Relaxed surfaces of NiZnGeO4 (Pnma)

Miller indices refer to the conventional cell with roughly a = 10.3 Å, b = 6.0 Å, c = 4.9 Å. A slab's termination, or an adsorbate's site, needn't be the most stable one. Unless it was free, the lattice is the bulk crystal's, which may come from another functional.

A (100) slab (4 Ge, 4 Ni, 16 O and 4 Zn atoms, net moment 8 μB), relaxed in r2SCAN+U:
28
Lattice="4.9047 0 0 0 6.0368 0 0 0 23.6791" pbc="T T F"
O 3.588 0.119 7.522
O 3.588 2.899 7.522
Zn 2.752 4.528 7.462
Ge 2.781 1.509 8.22
O 1.071 1.509 8.39
O 1.265 4.528 8.706
Ni 0.001 0.035 9.252
Ni 0.001 2.984 9.252
O 3.591 1.509 9.842
O 3.823 4.528 10.174
Ge 2.092 4.528 10.325
O 1.255 3.135 10.997
O 1.255 5.92 10.997
Zn 2.363 1.509 11.49
Zn 4.816 4.528 12.189
O 3.708 0.117 12.682
O 3.708 2.901 12.682
Ge 4.545 1.509 13.354
O 1.37 1.509 13.505
O 1.139 4.528 13.837
Ni 2.453 3.053 14.427
Ni 2.453 6.002 14.427
O 3.717 1.509 14.973
O 3.523 4.528 15.29
Ge 0.329 4.528 15.459
Zn 0.3 1.509 16.217
O 1.135 3.137 16.157
O 1.135 5.918 16.157
